Relaxed structures from a DFT study of Sc on Rh's site at the 1/2⟨110⟩ edge dislocation in Rh (Fm-3m)

They can include metastable forms and reference structures, such as a clean host or a free molecule. Learned potentials proposed many of the starting structures, and made any amorphous part.

The defect in the dipole's cell (Rh743Sc), relaxed in PBEsol with the first 502 atoms held:
744
Lattice="41.6992 0 0 0.0692 26.1953 2.3156 0 0 9.2623" pbc="T T T"
Rh 16.78 1.034 0.742
Rh 36.153 1.019 0.745
Rh 14 1.176 0.719
Rh 11.214 1.309 0.691
Rh 22.491 7.32 0.716
Rh 25.157 7.276 0.715
Rh 27.825 7.275 0.715
Rh 30.493 7.317 0.715
Rh 19.832 7.403 0.717
Rh 33.156 7.396 0.716
Rh 17.188 7.516 0.725
Rh 35.806 7.503 0.72
Rh 38.43 7.634 0.739
Rh 25.084 0.738 0.801
Rh 27.861 0.737 0.801
Rh 22.314 0.795 0.788
Rh 30.628 0.792 0.788
Rh 19.55 0.901 0.766
Rh 33.389 0.894 0.767
Rh 14.578 7.658 0.751
Rh 12.017 7.824 0.811
Rh 41.007 7.792 0.788
Rh 1.848 7.905 0.868
Rh 4.384 7.889 0.949
Rh 9.481 7.899 0.9
Rh 6.939 7.875 0.963
Rh 7.033 3.547 1.344
Rh 12.718 3.399 1.441
Rh 1.308 3.503 1.411
Rh 9.903 3.521 1.391
Rh 4.162 3.551 1.354
Rh 23.942 16.073 1.432
Rh 26.51 16.068 1.42
Rh 29.078 16.066 1.433
Rh 23.738 2.932 1.529
Rh 26.478 2.904 1.532
Rh 29.216 2.93 1.529
Rh 20.998 3.008 1.517
Rh 31.953 3.004 1.519
Rh 18.252 3.119 1.499
Rh 34.696 3.109 1.502
Rh 37.447 3.234 1.481
Rh 15.493 3.253 1.474
Rh 40.213 3.371 1.452
Rh 21.224 9.548 1.485
Rh 23.859 9.484 1.477
Rh 26.498 9.463 1.474
Rh 29.138 9.481 1.477
Rh 31.776 9.541 1.483
Rh 18.597 9.649 1.496
Rh 34.407 9.638 1.492
Rh 15.987 9.783 1.515
Rh 37.022 9.764 1.509
Rh 13.395 9.936 1.548
Rh 21.361 16.123 1.467
Rh 31.661 16.115 1.47
Rh 34.248 16.243 1.51
Rh 18.775 16.253 1.508
Rh 16.181 16.405 1.539
Rh 10.809 10.058 1.59
Rh 13.569 16.535 1.557
Rh 5.607 5.671 1.94
Rh 2.731 5.662 2.002
Rh 8.459 5.662 1.965
Rh 11.401 5.601 2.108
Rh 25.235 18.293 2.093
Rh 27.79 18.286 2.097
Rh 16.992 5.339 2.244
Rh 35.967 5.327 2.25
Rh 14.24 5.472 2.208
Rh 38.702 5.452 2.223
Rh 41.498 5.583 2.156
Rh 22.575 11.704 2.241
Rh 25.194 11.664 2.229
Rh 27.812 11.662 2.229
Rh 30.432 11.698 2.241
Rh 22.695 18.273 2.163
Rh 30.329 18.262 2.172
Rh 20.159 18.365 2.249
Rh 22.426 5.138 2.272
Rh 25.132 5.09 2.277
Rh 27.836 5.09 2.277
Rh 30.541 5.136 2.273
Rh 19.714 5.225 2.262
Rh 33.25 5.219 2.264
Rh 19.958 11.789 2.258
Rh 33.052 11.78 2.257
Rh 17.351 11.916 2.278
Rh 35.662 11.901 2.276
Rh 14.754 12.065 2.305
Rh 12.157 12.201 2.336
Rh 32.866 18.359 2.256
Rh 17.592 18.531 2.305
Rh 14.976 18.669 2.328
Rh 18.145 25.012 2.33
Rh 34.92 25 2.33
Rh 15.367 25.154 2.306
Rh 12.598 25.284 2.283
Rh 23.721 24.787 2.385
Rh 26.539 24.764 2.396
Rh 29.353 24.784 2.384
Rh 20.931 24.876 2.357
Rh 32.139 24.871 2.355
Rh 15.391 1.105 3.046
Rh 37.538 1.086 3.05
Rh 12.607 1.247 3.021
Rh 9.82 1.358 2.991
Rh 23.824 7.293 3.031
Rh 26.491 7.27 3.03
Rh 29.16 7.291 3.031
Rh 21.16 7.357 3.032
Rh 31.826 7.352 3.031
Rh 34.484 7.447 3.033
Rh 18.507 7.456 3.035
Rh 15.878 7.583 3.05
Rh 37.122 7.566 3.042
Rh 21.312 13.932 3.018
Rh 23.912 13.874 2.99
Rh 26.507 13.86 2.98
Rh 29.102 13.869 2.991
Rh 31.704 13.924 3.019
Rh 34.305 14.039 3.05
Rh 26.473 0.73 3.118
Rh 20.932 0.843 3.093
Rh 23.698 0.76 3.112
Rh 29.246 0.758 3.112
Rh 32.009 0.839 3.093
Rh 18.166 0.966 3.069
Rh 34.77 0.955 3.071
Rh 13.291 7.742 3.093
Rh 39.725 7.71 3.074
Rh 0.58 7.864 3.14
Rh 18.713 14.05 3.051
Rh 16.117 14.2 3.079
Rh 13.514 14.338 3.102
Rh 16.527 20.783 3.133
Rh 13.798 20.905 3.111
Rh 3.115 7.908 3.229
Rh 10.748 7.88 3.169
Rh 19.302 20.645 3.183
Rh 33.753 20.635 3.176
Rh 5.66 7.875 3.282
Rh 8.213 7.888 3.255
Rh 22.202 20.537 3.324
Rh 30.872 20.53 3.307
Rh 25.11 20.503 3.421
Rh 27.954 20.499 3.417
Rh 2.727 3.541 3.696
Rh 5.598 3.55 3.658
Rh 8.47 3.543 3.677
Rh 11.318 3.47 3.736
Rh 25.227 16.07 3.738
Rh 27.792 16.065 3.739
Rh 25.108 2.911 3.847
Rh 27.847 2.91 3.847
Rh 22.369 2.965 3.84
Rh 30.584 2.962 3.841
Rh 19.627 3.06 3.824
Rh 33.324 3.054 3.827
Rh 16.875 3.184 3.803
Rh 36.07 3.17 3.808
Rh 14.108 3.325 3.774
Rh 38.828 3.302 3.783
Rh 41.604 3.441 3.75
Rh 22.541 9.511 3.796
Rh 25.179 9.468 3.791
Rh 27.818 9.467 3.79
Rh 30.457 9.506 3.795
Rh 19.909 9.594 3.805
Rh 33.093 9.586 3.803
Rh 17.29 9.713 3.82
Rh 35.717 9.698 3.815
Rh 38.323 9.835 3.837
Rh 14.689 9.859 3.846
Rh 22.653 16.088 3.763
Rh 30.368 16.08 3.765
Rh 20.069 16.18 3.804
Rh 32.954 16.171 3.806
Rh 17.48 16.331 3.841
Rh 12.102 10.006 3.884
Rh 9.517 10.087 3.924
Rh 14.877 16.474 3.865
Rh 20.824 22.717 3.941
Rh 32.239 22.713 3.938
Rh 18.038 22.864 3.904
Rh 15.274 23.003 3.876
Rh 23.664 22.631 3.999
Rh 26.537 22.621 4.026
Rh 29.408 22.625 3.994
Rh 9.921 5.642 4.338
Rh 4.181 5.672 4.271
Rh 7.027 5.668 4.258
Rh 1.252 5.631 4.398
Rh 23.962 18.278 4.437
Rh 26.513 18.297 4.4
Rh 29.061 18.266 4.444
Rh 15.623 5.404 4.545
Rh 12.839 5.542 4.488
Rh 40.089 5.519 4.515
Rh 26.503 11.659 4.543
Rh 21.428 18.301 4.524
Rh 31.596 18.293 4.532
Rh 23.779 5.109 4.591
Rh 26.484 5.084 4.593
Rh 29.188 5.107 4.591
Rh 21.071 5.178 4.583
Rh 31.895 5.173 4.585
Rh 18.355 5.279 4.57
Rh 34.607 5.27 4.573
Rh 37.33 5.388 4.554
Rh 21.266 11.741 4.565
Rh 23.885 11.679 4.55
Rh 29.122 11.675 4.55
Rh 31.743 11.733 4.564
Rh 18.653 11.848 4.583
Rh 34.359 11.836 4.581
Rh 16.052 11.989 4.606
Rh 13.456 12.138 4.636
Rh 18.882 18.449 4.597
Rh 16.289 18.604 4.635
Rh 16.755 25.083 4.633
Rh 13.981 25.221 4.61
Rh 22.324 24.823 4.688
Rh 25.126 24.769 4.709
Rh 27.951 24.767 4.708
Rh 30.748 24.82 4.686
Rh 19.538 24.941 4.658
Rh 33.53 24.933 4.658
Rh 11.214 1.309 5.322
Rh 22.491 7.32 5.347
Rh 25.157 7.276 5.346
Rh 27.825 7.275 5.346
Rh 30.493 7.317 5.347
Rh 19.832 7.403 5.348
Rh 33.156 7.396 5.347
Rh 22.613 13.896 5.318
Rh 25.21 13.864 5.298
Rh 27.803 13.86 5.298
Rh 30.403 13.889 5.319
Rh 20.012 13.984 5.35
Rh 25.084 0.738 5.432
Rh 27.861 0.737 5.432
Rh 22.314 0.795 5.419
Rh 30.628 0.792 5.419
Rh 19.55 0.901 5.397
Rh 33.389 0.894 5.398
Rh 16.78 1.034 5.373
Rh 36.153 1.019 5.376
Rh 14 1.176 5.35
Rh 17.188 7.516 5.356
Rh 35.806 7.503 5.351
Rh 38.43 7.634 5.37
Rh 14.578 7.658 5.382
Rh 12.017 7.824 5.443
Rh 41.007 7.792 5.419
Rh 33.005 13.975 5.351
Rh 17.415 14.124 5.381
Rh 14.817 14.272 5.407
Rh 15.16 20.847 5.436
Rh 1.848 7.905 5.5
Rh 9.481 7.899 5.531
Rh 32.336 20.574 5.542
Rh 17.906 20.715 5.468
Rh 4.384 7.889 5.58
Rh 6.939 7.875 5.594
Rh 20.728 20.582 5.555
Rh 23.672 20.511 5.707
Rh 26.531 20.5 5.743
Rh 29.397 20.505 5.696
Rh 1.308 3.503 6.042
Rh 7.033 3.547 5.975
Rh 9.903 3.521 6.022
Rh 4.162 3.551 5.985
Rh 20.998 3.008 6.148
Rh 18.252 3.119 6.13
Rh 34.696 3.109 6.133
Rh 37.447 3.234 6.112
Rh 15.493 3.252 6.105
Rh 12.718 3.399 6.072
Rh 40.213 3.371 6.083
Rh 21.224 9.548 6.116
Rh 23.859 9.484 6.108
Rh 26.498 9.463 6.105
Rh 29.138 9.481 6.108
Rh 31.776 9.541 6.114
Rh 18.597 9.649 6.127
Rh 34.407 9.638 6.123
Rh 15.987 9.783 6.147
Rh 37.022 9.764 6.14
Rh 21.361 16.123 6.098
Rh 23.942 16.073 6.063
Rh 26.51 16.068 6.051
Rh 29.078 16.066 6.064
Rh 31.661 16.115 6.101
Rh 34.248 16.243 6.141
Rh 18.775 16.253 6.139
Rh 23.738 2.932 6.16
Rh 26.478 2.904 6.163
Rh 29.216 2.93 6.161
Rh 31.953 3.004 6.15
Rh 13.395 9.936 6.179
Rh 10.809 10.058 6.221
Rh 16.181 16.405 6.17
Rh 13.569 16.535 6.188
Rh 19.427 22.79 6.237
Rh 33.633 22.782 6.235
Rh 16.654 22.935 6.205
Rh 13.897 23.066 6.181
Rh 25.101 22.624 6.336
Rh 27.972 22.62 6.333
Rh 22.235 22.659 6.284
Rh 30.832 22.655 6.279
Rh 2.731 5.662 6.633
Rh 5.607 5.671 6.571
Rh 8.459 5.662 6.597
Rh 11.401 5.601 6.739
Rh 25.235 18.293 6.724
Rh 27.79 18.286 6.728
Rh 14.24 5.472 6.839
Rh 41.498 5.583 6.787
Rh 22.695 18.273 6.794
Rh 30.329 18.262 6.803
Rh 22.426 5.138 6.903
Rh 25.132 5.09 6.908
Rh 27.836 5.09 6.908
Rh 30.541 5.136 6.904
Rh 19.714 5.225 6.893
Rh 33.25 5.219 6.895
Rh 16.992 5.339 6.875
Rh 35.967 5.327 6.881
Rh 38.702 5.452 6.854
Rh 22.575 11.704 6.872
Rh 25.194 11.664 6.86
Rh 27.812 11.662 6.861
Rh 30.432 11.698 6.872
Rh 19.958 11.789 6.889
Rh 33.052 11.78 6.888
Rh 17.351 11.916 6.909
Rh 35.662 11.901 6.907
Rh 14.754 12.065 6.936
Rh 20.159 18.365 6.88
Rh 32.866 18.359 6.887
Rh 17.592 18.531 6.936
Rh 15.367 25.154 6.937
Rh 12.598 25.284 6.914
Rh 12.157 12.201 6.967
Rh 14.976 18.669 6.959
Rh 23.721 24.787 7.016
Rh 26.539 24.764 7.027
Rh 29.353 24.784 7.015
Rh 20.931 24.876 6.988
Rh 32.139 24.871 6.986
Rh 18.145 25.012 6.961
Rh 34.92 25 6.961
Rh 9.82 1.358 7.622
Rh 21.312 13.932 7.649
Rh 23.912 13.874 7.621
Rh 26.507 13.86 7.611
Rh 29.102 13.869 7.622
Rh 31.704 13.924 7.65
Rh 26.473 0.73 7.749
Rh 20.932 0.843 7.724
Rh 23.698 0.76 7.743
Rh 29.246 0.758 7.742
Rh 32.009 0.839 7.724
Rh 18.166 0.966 7.7
Rh 34.77 0.955 7.702
Rh 15.391 1.105 7.677
Rh 37.538 1.086 7.681
Rh 12.607 1.247 7.652
Rh 23.824 7.293 7.662
Rh 26.491 7.27 7.661
Rh 29.16 7.291 7.662
Rh 21.16 7.357 7.663
Rh 31.826 7.352 7.662
Rh 34.484 7.447 7.663
Rh 18.507 7.456 7.666
Rh 15.878 7.583 7.681
Rh 37.122 7.566 7.673
Rh 13.291 7.742 7.723
Rh 39.725 7.71 7.705
Rh 34.305 14.039 7.682
Rh 18.713 14.05 7.682
Rh 16.117 14.2 7.711
Rh 13.514 14.338 7.733
Rh 13.798 20.905 7.742
Rh 0.58 7.864 7.771
Rh 10.748 7.88 7.8
Rh 19.302 20.645 7.814
Rh 33.753 20.635 7.808
Rh 16.527 20.783 7.764
Rh 3.115 7.909 7.86
Rh 5.66 7.875 7.913
Rh 8.213 7.888 7.885
Rh 30.872 20.53 7.938
Rh 22.202 20.537 7.955
Rh 27.955 20.499 8.048
Rh 25.11 20.503 8.052
Rh 2.727 3.541 8.327
Rh 5.598 3.55 8.288
Rh 8.47 3.543 8.308
Rh 16.874 3.183 8.434
Rh 36.07 3.17 8.439
Rh 14.108 3.325 8.405
Rh 38.828 3.302 8.414
Rh 41.604 3.441 8.381
Rh 11.318 3.469 8.366
Rh 22.541 9.511 8.427
Rh 25.179 9.468 8.421
Rh 27.818 9.467 8.421
Rh 30.457 9.506 8.426
Rh 19.909 9.594 8.436
Rh 33.093 9.586 8.434
Rh 35.717 9.698 8.446
Rh 22.653 16.088 8.394
Rh 25.227 16.07 8.369
Rh 27.792 16.065 8.37
Rh 30.368 16.08 8.396
Rh 20.069 16.18 8.434
Rh 32.954 16.171 8.437
Rh 25.108 2.911 8.478
Rh 27.847 2.91 8.478
Rh 22.369 2.965 8.471
Rh 30.584 2.962 8.472
Rh 19.627 3.06 8.455
Rh 33.324 3.054 8.457
Rh 17.29 9.713 8.451
Rh 38.323 9.835 8.468
Rh 14.689 9.859 8.477
Rh 12.102 10.006 8.515
Rh 17.48 16.331 8.471
Rh 14.877 16.474 8.496
Rh 18.038 22.864 8.535
Rh 15.274 23.003 8.507
Rh 9.517 10.087 8.555
Rh 23.664 22.631 8.631
Rh 29.408 22.625 8.625
Rh 20.824 22.717 8.572
Rh 32.239 22.713 8.569
Rh 26.537 22.621 8.657
Rh 4.181 5.672 8.902
Rh 7.027 5.668 8.889
Rh 1.251 5.631 9.029
Rh 9.921 5.642 8.969
Rh 26.513 18.297 9.031
Rh 12.839 5.542 9.119
Rh 40.089 5.519 9.145
Rh 23.962 18.278 9.068
Rh 29.061 18.266 9.075
Rh 23.779 5.109 9.221
Rh 26.484 5.084 9.224
Rh 29.188 5.107 9.222
Rh 21.071 5.178 9.214
Rh 31.895 5.173 9.216
Rh 18.355 5.279 9.201
Rh 34.607 5.27 9.204
Rh 15.623 5.404 9.176
Rh 37.33 5.388 9.185
Rh 21.266 11.741 9.196
Rh 23.885 11.679 9.181
Rh 26.503 11.659 9.174
Rh 29.122 11.675 9.181
Rh 31.743 11.733 9.195
Rh 18.653 11.848 9.214
Rh 34.359 11.836 9.212
Rh 16.052 11.989 9.237
Rh 21.428 18.301 9.155
Rh 31.596 18.293 9.163
Rh 18.882 18.449 9.228
Rh 13.981 25.221 9.241
Rh 13.456 12.138 9.266
Rh 16.289 18.604 9.266
Rh 22.324 24.823 9.319
Rh 25.126 24.769 9.34
Rh 27.95 24.767 9.339
Rh 30.748 24.82 9.317
Rh 19.538 24.941 9.289
Rh 33.53 24.933 9.288
Rh 16.755 25.083 9.264
Rh 22.613 13.896 9.949
Rh 25.21 13.864 9.928
Rh 27.803 13.861 9.929
Rh 30.403 13.889 9.95
Rh 20.012 13.984 9.981
Rh 33.005 13.975 9.982
Rh 17.415 14.124 10.012
Rh 14.817 14.272 10.038
Rh 17.906 20.715 10.099
Rh 15.16 20.847 10.066
Rh 20.728 20.582 10.186
Rh 32.336 20.574 10.173
Rh 23.673 20.511 10.338
Rh 29.397 20.505 10.327
Rh 26.531 20.5 10.374
Rh 16.654 22.935 10.836
Rh 13.897 23.066 10.812
Rh 22.235 22.659 10.915
Rh 30.833 22.655 10.91
Rh 19.427 22.79 10.867
Rh 33.633 22.782 10.866
Rh 25.101 22.624 10.966
Rh 27.972 22.619 10.964
Rh 38.925 1.154 0.724
Rh 0.005 1.287 0.699
Rh 2.791 1.382 0.67
Rh 5.602 1.409 0.655
Rh 8.423 1.39 0.664
Rh 39.62 9.911 1.538
Rh 36.842 16.388 1.539
Rh 0.508 10.041 1.577
Rh 3.093 10.102 1.613
Rh 5.664 10.1 1.632
Rh 8.229 10.1 1.623
Rh 39.456 16.518 1.559
Rh 0.384 16.615 1.57
Rh 10.943 16.632 1.567
Rh 3.026 16.692 1.584
Rh 5.669 16.704 1.58
Rh 8.306 16.691 1.575
Rh 4.288 25.436 2.25
Rh 7.063 25.437 2.249
Rh 38.262 12.041 2.299
Rh 40.861 12.181 2.329
Rh 35.435 18.519 2.308
Rh 38.05 18.652 2.327
Rh 1.655 18.845 2.319
Rh 12.333 18.779 2.334
Rh 40.7 18.762 2.334
Rh 4.346 18.893 2.318
Rh 7.006 18.896 2.334
Rh 9.676 18.858 2.332
Rh 37.692 25.136 2.309
Rh 40.458 25.263 2.287
Rh 1.518 25.374 2.265
Rh 9.835 25.386 2.261
Rh 1.766 12.267 2.361
Rh 4.365 12.301 2.384
Rh 6.96 12.308 2.387
Rh 9.557 12.279 2.368
Rh 40.313 1.223 3.028
Rh 1.397 1.341 3
Rh 4.191 1.403 2.977
Rh 7.016 1.406 2.972
Rh 36.902 14.181 3.077
Rh 39.502 14.317 3.098
Rh 0.411 14.402 3.111
Rh 10.902 14.439 3.119
Rh 3.044 14.486 3.134
Rh 5.674 14.487 3.135
Rh 8.286 14.494 3.133
Rh 36.518 20.768 3.131
Rh 39.244 20.886 3.113
Rh 0.27 20.981 3.104
Rh 11.086 21.005 3.098
Rh 2.968 21.082 3.074
Rh 5.662 21.081 3.094
Rh 8.378 21.067 3.093
Rh 35.543 16.317 3.842
Rh 1.567 23.205 3.842
Rh 9.784 23.216 3.841
Rh 4.305 23.263 3.834
Rh 7.043 23.263 3.835
Rh 40.914 9.981 3.872
Rh 1.802 10.082 3.913
Rh 4.38 10.104 3.943
Rh 6.946 10.098 3.946
Rh 38.145 16.454 3.864
Rh 1.695 16.635 3.882
Rh 12.258 16.588 3.878
Rh 40.767 16.57 3.879
Rh 4.356 16.68 3.888
Rh 6.989 16.703 3.892
Rh 9.627 16.664 3.885
Rh 35.017 22.853 3.903
Rh 37.777 22.986 3.878
Rh 12.525 23.125 3.856
Rh 40.527 23.104 3.857
Rh 36.963 11.97 4.603
Rh 39.561 12.114 4.63
Rh 34.146 18.441 4.602
Rh 36.742 18.588 4.638
Rh 13.655 18.728 4.648
Rh 39.352 18.71 4.649
Rh 36.307 25.069 4.634
Rh 39.075 25.201 4.612
Rh 0.138 25.325 4.589
Rh 11.217 25.341 4.586
Rh 2.901 25.407 4.57
Rh 5.675 25.446 4.562
Rh 8.451 25.419 4.568
Rh 0.463 12.23 4.662
Rh 10.857 12.248 4.668
Rh 3.066 12.298 4.691
Rh 5.663 12.305 4.706
Rh 8.257 12.299 4.696
Rh 0.309 18.807 4.651
Rh 11.001 18.823 4.65
Sc 3.001 18.882 4.654
Rh 5.695 18.902 4.652
Rh 8.363 18.883 4.652
Rh 0.004 1.287 5.331
Rh 2.791 1.38 5.303
Rh 5.603 1.409 5.287
Rh 8.421 1.389 5.295
Rh 38.926 1.152 5.355
Rh 35.603 14.11 5.38
Rh 38.203 14.253 5.404
Rh 12.209 14.394 5.426
Rh 40.814 14.378 5.423
Rh 1.733 14.461 5.442
Rh 9.591 14.473 5.443
Rh 37.88 20.831 5.437
Rh 40.6 20.941 5.419
Rh 9.734 21.044 5.411
Rh 12.442 20.958 5.419
Rh 1.599 21.05 5.417
Rh 4.336 21.104 5.412
Rh 7.028 21.086 5.405
Rh 4.354 14.502 5.454
Rh 6.971 14.509 5.454
Rh 35.143 20.702 5.464
Rh 39.62 9.909 6.169
Rh 0.508 10.042 6.208
Rh 3.093 10.101 6.246
Rh 36.843 16.388 6.171
Rh 39.457 16.519 6.187
Rh 0.395 16.627 6.194
Rh 10.942 16.632 6.198
Rh 3.025 16.664 6.22
Rh 5.657 16.715 6.203
Rh 8.305 16.693 6.204
Rh 36.398 22.921 6.205
Rh 39.147 23.049 6.183
Rh 0.177 23.178 6.172
Rh 2.935 23.24 6.15
Rh 8.419 23.248 6.153
Rh 11.154 23.175 6.164
Rh 5.694 23.292 6.156
Rh 5.663 10.101 6.263
Rh 8.23 10.098 6.254
Rh 38.263 12.042 6.93
Rh 35.435 18.519 6.94
Rh 37.691 25.137 6.94
Rh 40.457 25.263 6.918
Rh 1.52 25.374 6.895
Rh 4.285 25.436 6.881
Rh 7.063 25.437 6.88
Rh 9.836 25.387 6.892
Rh 40.861 12.181 6.96
Rh 1.764 12.269 6.992
Rh 4.367 12.303 7.016
Rh 6.959 12.308 7.018
Rh 9.556 12.28 6.999
Rh 38.05 18.653 6.964
Rh 1.655 18.845 6.985
Rh 12.333 18.78 6.965
Rh 40.7 18.765 6.969
Rh 4.347 18.894 6.986
Rh 7.006 18.899 6.969
Rh 9.676 18.858 6.97
Rh 1.397 1.342 7.63
Rh 4.191 1.404 7.606
Rh 7.015 1.404 7.604
Rh 40.314 1.222 7.659
Rh 36.903 14.182 7.708
Rh 39.506 14.318 7.729
Rh 0.424 14.428 7.748
Rh 39.244 20.887 7.741
Rh 0.255 20.991 7.727
Rh 11.087 21.005 7.729
Rh 2.968 21.051 7.711
Rh 5.677 21.091 7.718
Rh 8.378 21.069 7.721
Rh 10.901 14.44 7.75
Rh 3.044 14.468 7.779
Rh 5.662 14.513 7.771
Rh 8.282 14.495 7.764
Rh 36.517 20.768 7.763
Rh 40.914 9.982 8.503
Rh 1.802 10.082 8.545
Rh 35.543 16.317 8.473
Rh 38.146 16.456 8.496
Rh 12.258 16.588 8.509
Rh 40.768 16.571 8.508
Rh 1.706 16.656 8.523
Rh 4.346 16.701 8.528
Rh 6.987 16.703 8.521
Rh 9.625 16.666 8.517
Rh 35.018 22.852 8.534
Rh 37.776 22.986 8.509
Rh 12.525 23.124 8.487
Rh 40.521 23.106 8.493
Rh 1.565 23.201 8.466
Rh 9.785 23.216 8.473
Rh 4.307 23.259 8.458
Rh 7.048 23.265 8.47
Rh 4.38 10.104 8.574
Rh 6.945 10.1 8.577
Rh 36.963 11.97 9.233
Rh 34.143 18.441 9.233
Rh 39.074 25.202 9.246
Rh 0.138 25.321 9.223
Rh 11.217 25.341 9.218
Rh 2.901 25.406 9.204
Rh 5.675 25.442 9.195
Rh 8.452 25.419 9.201
Rh 39.561 12.114 9.26
Rh 0.462 12.234 9.291
Rh 10.857 12.248 9.299
Rh 3.066 12.297 9.321
Rh 5.663 12.309 9.334
Rh 8.257 12.298 9.326
Rh 36.738 18.589 9.269
Rh 13.658 18.728 9.279
Rh 39.367 18.711 9.281
Rh 0.306 18.808 9.283
Rh 11.005 18.823 9.282
Rh 3 18.875 9.283
Rh 5.698 18.902 9.283
Rh 8.348 18.883 9.283
Rh 36.307 25.069 9.266
Rh 35.603 14.11 10.011
Rh 38.202 14.252 10.035
Rh 1.614 21.027 10.036
Rh 9.732 21.042 10.041
Rh 4.321 21.079 10.031
Rh 7.027 21.085 10.039
Rh 12.209 14.394 10.057
Rh 40.81 14.377 10.052
Rh 1.732 14.464 10.078
Rh 4.356 14.506 10.09
Rh 6.975 14.508 10.082
Rh 9.592 14.473 10.073
Rh 35.144 20.702 10.095
Rh 37.882 20.83 10.067
Rh 40.6 20.942 10.054
Rh 12.442 20.958 10.05
Rh 36.4 22.92 10.836
Rh 39.151 23.048 10.815
Rh 0.199 23.156 10.796
Rh 8.415 23.246 10.785
Rh 11.153 23.175 10.794
Rh 2.936 23.257 10.766
Rh 5.673 23.267 10.78
